Relaxed crystal structures

Sr3Ge2O7 (I4/mmm), relaxed in r2SCANh:
{"group": "I4/mmm", "cell": {"a": 3.81, "c": 19.891}, "sites": [["Sr", "2a", 0, 0, 0], ["Sr", "4e", 0, 0, 0.1838], ["Ge", "4e", 0, 0, 0.4041], ["O", "2b", 0, 0, 0.5], ["O", "4e", 0, 0, 0.3097], ["O", "8g", 0, 0.5, 0.0946]]}

Sr3Ge2O7 (P21/c), relaxed in r2SCANh:
{"group": "P2_1/a", "cell": {"a": 11.305, "b": 9.514, "c": 8.344, "beta": 119.74}, "sites": [["Sr", "4e", 0.0098, 0.0586, 0.2847], ["Sr", "4e", 0.1673, 0.5751, 0.2103], ["Sr", "4e", 0.3395, 0.9084, 0.2856], ["Ge", "4e", 0.2985, 0.2369, 0.4322], ["Ge", "4e", 0.091, 0.2157, 0.9823], ["O", "4e", 0.3581, 0.4018, 0.4197], ["O", "4e", 0.1791, 0.2392, 0.5059], ["O", "4e", 0.412, 0.1019, 0.5476], ["O", "4e", 0.2045, 0.1505, 0.2096], ["O", "4e", 0.0972, 0.3974, 0.9721], ["O", "4e", 0.1449, 0.1443, 0.8391], ["O", "4e", 0.928, 0.1596, 0.9292]]}

CuScO2 (P63/mmc), relaxed in r2SCANh:
{"group": "P6_3/mmc", "cell": {"a": 3.213, "c": 11.341}, "sites": [["Cu", "2c", "1/3", "2/3", 0.25], ["Sc", "2a", 0, 0, 0], ["O", "4f", "1/3", "2/3", 0.0894]]}

CuAlO2 (P63/mmc), relaxed in r2SCANh:
{"group": "P6_3/mmc", "cell": {"a": 2.841, "c": 11.267}, "sites": [["Cu", "2c", "1/3", "2/3", 0.25], ["Al", "2a", 0, 0, 0], ["O", "4f", "1/3", "2/3", 0.0853]]}
